Relaxed structures: P-6m2 MoP(10-11) on P212121 Ag2SiO3(011)

4 cells of MoP(10-11) on 1 of Ag2SiO3(011), with [11-2-3] along [100]; the film is strained by +1.0% and +0.3% in the plane and −0.1% along its normal. The learned potential PET-MAD placed the film on the substrate, for up to three pairs of terminations. DFT then relaxed up to 6 Å on each side of the interface, with the rest of the substrate held and the rest of the film rigid, and the same atoms of each slab alone.

The interface (32 Ag, 24 Mo, 48 O, 24 P and 16 Si atoms), relaxed in r2SCAN+rVV10:
144
Lattice="4.551 0 0 0 12.1664 0 0 0 48" pbc="T T F"
Ag 0.287 8.115 6.937
Ag 4.371 3.546 6.963
O 4.254 0.268 7.199
O 0.191 6.083 7.3
O 0.984 10.034 7.262
Ag 2.677 1.463 7.753
Si 0.278 11.234 8.069
Ag 2.411 8.595 8.449
O 1.278 2.842 8.577
O 3 4.776 8.564
Si 4.192 5.878 8.792
O 3.707 10.571 9.125
O 1.406 11.855 9.137
Si 1.903 4.03 9.502
O 3.62 7.138 9.647
O 0.741 5.157 9.799
Ag 4.427 1.774 9.968
Si 2.536 11.179 10.114
Ag 0.465 8.568 10.578
O 2.537 3.501 10.867
O 3.203 0.213 10.989
O 1.936 10.04 11.072
Ag 2.399 6.651 11.59
Ag 1.829 1.544 12.023
Ag 4.105 4.401 12.026
Ag 0.098 11.482 12.403
O 4.137 8.018 12.872
O 0.928 5.716 13.125
O 0.414 2.526 13.288
Ag 2.722 9.54 13.368
Si 0.231 6.968 13.898
O 3.176 0.788 14.241
Ag 2.177 4.149 14.18
O 1.348 11.019 14.234
Si 4.32 1.916 14.623
O 1.375 7.709 14.83
O 3.651 6.378 14.944
Si 2.044 0.004 15.151
O 0.9 1.132 15.532
O 3.623 3.067 15.539
Ag 4.453 9.937 15.594
Si 2.507 7.118 15.876
Ag 0.446 4.546 16.405
O 2.69 11.56 16.486
O 3.203 8.37 16.649
O 1.861 6.069 16.901
Ag 2.374 2.605 17.371
Ag 1.829 9.686 17.748
Ag 4.105 0.376 17.75
Ag 0.098 7.457 18.127
O 4.137 3.993 18.596
O 0.928 1.691 18.849
O 0.414 10.668 19.012
Ag 2.722 5.515 19.093
Si 0.231 2.943 19.622
Ag 2.177 0.124 19.904
O 1.348 6.995 19.959
O 3.176 8.93 19.965
Si 4.32 10.058 20.347
O 1.375 3.684 20.554
O 3.651 2.353 20.668
Si 2.044 8.146 20.875
Ag 4.453 5.913 21.318
O 0.9 9.273 21.257
O 3.623 11.209 21.264
Si 2.507 3.093 21.6
Ag 0.446 0.521 22.13
O 2.69 7.536 22.21
O 3.203 4.346 22.373
O 1.861 2.044 22.626
Ag 2.374 10.746 23.095
Ag 1.829 5.661 23.472
Ag 4.105 8.518 23.474
Ag 0.169 3.306 23.858
O 0.127 6.481 24.331
O 3.973 12.072 24.386
O 0.726 9.823 24.822
Ag 2.702 1.519 24.951
Si 0.07 11.137 25.511
O 3.307 4.615 25.627
Ag 2.048 8.373 25.662
Si 4.257 5.954 25.765
O 1.306 2.86 25.918
O 1.214 11.915 26.383
Si 2.081 4.099 26.589
O 1.046 5.42 26.579
O 3.496 7.102 26.613
O 3.518 10.739 26.713
Si 2.382 11.657 27.484
Ag 0.258 2.077 27.995
Ag 4.414 8.73 27.983
O 2.815 0.911 28.115
O 2.583 3.853 28.096
Ag 2.061 7.279 28.492
Ag 0.264 4.955 28.639
O 1.846 10.948 28.846
Mo 2.06 0.543 30.157
Mo 3.194 3.602 30.231
Mo 0.988 9.724 30.334
P 0.923 2.72 30.409
Mo 4.478 6.863 30.441
P 3.266 8.905 30.487
P 4.346 11.886 30.539
P 2.237 5.858 30.581
Mo 4.37 1.5 32.271
Mo 0.918 4.53 32.288
Mo 3.243 10.613 32.346
Mo 2.122 7.613 32.375
P 2.099 0.611 32.624
P 3.185 3.671 32.629
P 4.401 6.714 32.749
P 0.978 9.748 32.711
Mo 2.107 2.345 34.388
Mo 3.236 5.388 34.413
Mo 4.391 8.457 34.44
Mo 0.973 11.495 34.415
P 4.387 1.488 34.728
P 0.96 4.518 34.726
P 2.118 7.572 34.776
P 3.255 10.623 34.764
Mo 3.269 0.177 36.496
Mo 4.406 3.219 36.496
Mo 0.993 6.26 36.496
Mo 2.131 9.302 36.496
P 2.136 2.346 36.853
P 3.273 5.388 36.853
P 4.411 8.43 36.853
P 0.998 11.471 36.853
Mo 1.004 1.039 38.581
Mo 2.142 4.081 38.581
Mo 3.28 7.122 38.581
Mo 4.417 10.164 38.581
P 3.263 0.175 38.941
P 4.4 3.217 38.941
P 0.987 6.258 38.941
P 2.125 9.3 38.941
Mo 3.228 1.927 40.566
Mo 4.365 4.969 40.566
Mo 0.952 8.011 40.566
Mo 2.09 11.052 40.566
P 0.979 1.04 41.07
P 2.117 4.082 41.07
P 3.255 7.124 41.07
P 4.392 10.165 41.07

The strained slab of P-6m2 MoP(10-11) alone (24 Mo and 24 P atoms), relaxed in r2SCAN+rVV10:
48
Lattice="4.551 0 0 0 12.1664 0 0 0 24" pbc="T T F"
Mo 2.074 0.621 6.653
P 0.956 2.782 6.657
Mo 3.212 3.663 6.653
P 2.093 5.824 6.657
Mo 4.349 6.704 6.653
P 3.231 8.865 6.657
Mo 0.936 9.746 6.653
P 4.369 11.907 6.657
Mo 4.314 1.501 8.591
Mo 0.901 4.543 8.591
Mo 2.038 7.584 8.591
Mo 3.176 10.626 8.591
P 2.047 0.624 8.949
P 3.185 3.666 8.949
P 4.323 6.707 8.949
P 0.91 9.749 8.949
Mo 2.05 2.364 10.686
Mo 3.188 5.406 10.686
Mo 4.326 8.448 10.686
Mo 0.912 11.489 10.686
P 4.327 1.491 11.01
P 0.914 4.533 11.01
P 2.052 7.574 11.01
P 3.189 10.616 11.01
Mo 3.203 0.184 12.764
Mo 4.341 3.225 12.764
Mo 0.928 6.267 12.764
Mo 2.066 9.309 12.764
P 2.07 2.353 13.121
P 3.208 5.395 13.121
P 4.346 8.436 13.121
P 0.932 11.478 13.121
Mo 0.939 1.046 14.849
Mo 2.076 4.087 14.849
Mo 3.214 7.129 14.849
Mo 4.352 10.17 14.849
P 3.197 0.182 15.208
P 4.335 3.224 15.208
P 0.922 6.265 15.208
P 2.059 9.307 15.208
Mo 3.162 1.934 16.834
Mo 4.3 4.976 16.834
Mo 0.887 8.017 16.834
Mo 2.025 11.059 16.834
P 0.914 1.047 17.338
P 2.051 4.089 17.338
P 3.189 7.13 17.338
P 4.327 10.172 17.338

The interface (32 Ag, 24 Mo, 48 O, 24 P and 16 Si atoms), relaxed in r2SCAN+rVV10:
144
Lattice="4.551 0 0 0 12.1664 0 0 0 48" pbc="T T F"
Ag 2.48 10.631 6.594
Ag 2.22 6.231 6.806
O 4.108 11.939 7.236
O 0.06 6.269 7.264
O 0.822 9.606 7.536
Ag 2.729 1.306 7.851
Si 0.183 10.886 8.298
O 3.141 4.556 8.516
Ag 2.147 8.26 8.637
O 1.329 2.659 8.704
Si 4.229 5.767 8.749
O 1.307 11.644 9.236
O 3.595 10.332 9.366
Si 1.986 3.905 9.482
O 0.882 5.129 9.663
O 3.561 6.944 9.687
Ag 4.419 1.723 10.053
Si 2.433 11.062 10.291
Ag 0.338 8.42 10.752
O 2.575 3.521 10.929
O 3.132 0.151 11.046
O 1.778 9.99 11.28
Ag 2.326 6.505 11.579
Ag 1.829 1.544 12.109
Ag 4.105 4.401 12.111
Ag 0.098 11.482 12.488
O 4.137 8.018 12.958
O 0.928 5.716 13.21
O 0.414 2.526 13.373
Ag 2.722 9.54 13.454
Si 0.231 6.968 13.983
O 3.176 0.788 14.327
Ag 2.177 4.149 14.265
O 1.348 11.019 14.32
Si 4.32 1.916 14.708
O 1.375 7.709 14.915
O 3.651 6.378 15.029
Si 2.044 0.004 15.236
O 0.9 1.132 15.618
O 3.623 3.067 15.625
Ag 4.453 9.937 15.679
Si 2.507 7.118 15.961
Ag 0.446 4.546 16.491
O 2.69 11.56 16.571
O 3.203 8.37 16.734
O 1.861 6.069 16.987
Ag 2.374 2.605 17.456
Ag 4.105 0.376 17.836
Ag 1.829 9.686 17.833
Ag 0.098 7.457 18.212
O 4.137 3.993 18.682
O 0.928 1.691 18.935
O 0.414 10.668 19.098
Ag 2.722 5.515 19.178
Si 0.231 2.943 19.708
Ag 2.177 0.124 19.989
O 1.348 6.995 20.044
O 3.176 8.93 20.051
Si 4.32 10.058 20.432
O 1.375 3.684 20.64
O 3.651 2.353 20.754
Si 2.044 8.146 20.961
O 0.9 9.273 21.342
O 3.623 11.209 21.349
Ag 4.453 5.913 21.404
Si 2.507 3.093 21.686
Ag 0.446 0.521 22.215
O 2.69 7.536 22.296
O 3.203 4.346 22.459
O 1.861 2.044 22.711
Ag 2.374 10.746 23.181
Ag 1.829 5.661 23.558
Ag 4.105 8.518 23.56
Ag 0.106 3.363 23.845
O 4.351 12.072 24.648
O 0.464 6.756 24.743
Ag 2.794 1.303 24.843
O 1.039 9.761 24.803
O 3.248 4.904 25.463
O 1.447 2.842 25.552
Si 0.361 10.962 25.664
Ag 2.217 8.189 25.9
Si 4.378 6 25.997
Si 2.141 4.063 26.357
O 3.767 10.374 26.7
O 1.472 11.637 26.699
O 0.979 5.13 26.795
Ag 4.45 1.733 27.071
O 3.668 6.983 27.064
O 2.966 3.516 27.627
Si 2.632 11.024 27.692
O 3.225 0.081 28.583
Ag 0.327 8.058 28.619
O 2.069 9.85 28.649
Ag 3.941 5.197 28.866
Ag 1.796 2.353 29.026
Mo 3.186 0.327 30.644
Mo 1.927 9.278 30.604
Mo 4.262 3.298 30.836
Mo 0.9 6.41 30.837
P 3.16 7.183 30.777
P 0.866 1.171 30.948
P 1.99 4.218 30.936
P 4.234 10.234 30.914
Mo 4.25 8.509 32.714
Mo 0.856 11.557 32.704
Mo 2.015 2.434 32.766
Mo 3.136 5.496 32.784
P 3.138 0.262 33.084
P 4.268 3.332 33.148
P 0.845 6.349 33.148
P 1.975 9.384 33.066
Mo 1.972 7.668 34.844
Mo 3.112 10.698 34.82
Mo 4.252 1.568 34.851
Mo 0.846 4.618 34.867
P 1.972 2.442 35.182
P 3.109 5.493 35.189
P 4.244 8.537 35.164
P 0.834 11.569 35.157
Mo 1.954 0.717 36.923
Mo 3.092 3.758 36.923
Mo 4.229 6.8 36.923
Mo 0.816 9.841 36.923
P 4.224 1.589 37.281
P 0.811 4.63 37.281
P 1.949 7.672 37.281
P 3.087 10.714 37.281
Mo 0.805 2.896 39.009
Mo 1.943 5.938 39.009
Mo 3.081 8.98 39.009
Mo 4.218 12.021 39.009
P 1.96 0.718 39.368
P 3.098 3.76 39.368
P 4.235 6.802 39.368
P 0.822 9.843 39.368
Mo 3.132 2.008 40.994
Mo 4.27 5.05 40.994
Mo 0.857 8.091 40.994
Mo 1.995 11.133 40.994
P 0.83 2.895 41.498
P 1.968 5.936 41.498
P 3.106 8.978 41.498
P 4.243 12.02 41.498

The interface (32 Ag, 24 Mo, 48 O, 24 P and 16 Si atoms), relaxed in r2SCAN+rVV10:
144
Lattice="4.551 0 0 0 12.1664 0 0 0 48" pbc="T T F"
Ag 2.529 10.782 6.624
Ag 3.874 8.224 6.811
O 4.176 12.051 7.251
O 0.881 9.734 7.484
O 0.366 6.529 7.693
Ag 2.805 1.415 7.856
Si 0.221 10.983 8.321
O 3.14 4.727 8.605
O 1.389 2.723 8.692
Ag 1.955 7.893 8.711
Si 4.272 5.831 8.986
O 3.623 10.373 9.333
O 1.353 11.684 9.269
Si 2.04 3.94 9.525
O 0.867 5.055 9.887
O 3.608 6.971 9.982
Ag 4.46 1.817 10.092
Si 2.488 11.086 10.313
O 2.687 3.428 10.921
Ag 0.367 8.505 10.865
O 3.18 0.166 11.087
O 1.847 10.011 11.304
Ag 2.305 6.508 11.721
Ag 1.829 1.544 12.184
Ag 4.105 4.401 12.187
Ag 0.098 11.482 12.564
O 4.137 8.018 13.033
O 0.928 5.716 13.286
O 0.414 2.526 13.449
Ag 2.722 9.54 13.529
Si 0.231 6.968 14.059
Ag 2.177 4.149 14.341
O 3.176 0.788 14.402
O 1.348 11.019 14.395
Si 4.32 1.916 14.784
O 1.375 7.709 14.991
O 3.651 6.378 15.105
Si 2.044 0.004 15.312
O 0.9 1.132 15.694
O 3.623 3.067 15.7
Ag 4.453 9.937 15.755
Si 2.507 7.118 16.037
Ag 0.446 4.546 16.566
O 2.69 11.56 16.647
O 3.203 8.37 16.81
O 1.861 6.069 17.062
Ag 2.374 2.605 17.532
Ag 4.105 0.376 17.911
Ag 1.829 9.686 17.909
Ag 0.098 7.457 18.288
O 4.137 3.993 18.758
O 0.928 1.691 19.01
O 0.414 10.668 19.173
Ag 2.722 5.515 19.254
Si 0.231 2.943 19.783
Ag 2.177 0.124 20.065
O 1.348 6.995 20.12
O 3.176 8.93 20.127
Si 4.32 10.058 20.508
O 1.375 3.684 20.715
O 3.651 2.353 20.829
Si 2.044 8.146 21.036
O 0.9 9.273 21.418
O 3.623 11.209 21.425
Ag 4.453 5.913 21.479
Si 2.507 3.093 21.761
Ag 0.446 0.521 22.291
O 2.69 7.536 22.371
O 3.203 4.346 22.534
O 1.861 2.044 22.787
Ag 2.374 10.746 23.256
Ag 1.829 5.661 23.633
Ag 4.105 8.518 23.636
Ag 0.039 3.534 24.241
O 3.97 0.234 24.55
O 0.786 10.03 24.709
O 0.758 6.903 24.878
Ag 2.22 1.822 24.957
Si 0.114 11.291 25.472
Ag 2.262 8.601 25.804
O 3.654 5.207 26.045
Si 0.166 6.461 26.307
O 1.31 12.002 26.376
Ag 4.297 2.144 26.678
O 3.627 10.759 26.652
O 1.998 3.301 26.828
O 3.902 7.664 26.974
Si 2.564 4.783 27.196
O 1.359 5.874 27.282
Si 2.406 11.465 27.48
O 2.838 0.667 28.256
O 1.823 10.339 28.48
O 3.373 4.685 28.619
Ag 4.332 8.893 28.665
Ag 1.208 2.939 28.884
Ag 0.304 0.265 29.046
Mo 3.594 4.177 30.535
Mo 1.305 10.195 30.594
Mo 2.468 1.069 30.658
Mo 0.229 7.174 30.732
P 2.485 8.001 30.712
P 0.137 2.018 30.921
P 1.304 5.046 30.878
P 3.599 11.036 30.892
Mo 0.224 0.187 32.665
Mo 1.352 3.264 32.657
Mo 2.514 6.293 32.668
Mo 3.634 9.308 32.656
P 2.503 1.063 33.018
P 3.632 4.139 33.022
P 0.233 7.159 33.042
P 1.367 10.179 33.01
Mo 3.616 2.384 34.751
Mo 0.214 5.424 34.766
Mo 1.344 8.461 34.76
Mo 2.48 11.502 34.755
P 0.202 0.204 35.089
P 1.338 3.253 35.093
P 2.486 6.294 35.091
P 3.615 9.338 35.086
Mo 1.323 1.521 36.837
Mo 2.461 4.562 36.837
Mo 3.599 7.604 36.837
Mo 0.186 10.645 36.837
P 3.594 2.393 37.195
P 0.181 5.435 37.195
P 1.319 8.476 37.195
P 2.456 11.518 37.195
Mo 3.588 0.659 38.922
Mo 0.175 3.7 38.922
Mo 1.312 6.742 38.922
Mo 2.45 9.784 38.922
P 1.329 1.522 39.282
P 2.467 4.564 39.282
P 3.605 7.606 39.282
P 0.192 10.647 39.282
Mo 2.502 2.812 40.907
Mo 3.64 5.854 40.907
Mo 0.227 8.895 40.907
Mo 1.364 11.937 40.907
P 3.613 0.657 41.411
P 0.2 3.699 41.411
P 1.338 6.741 41.411
P 2.475 9.782 41.411
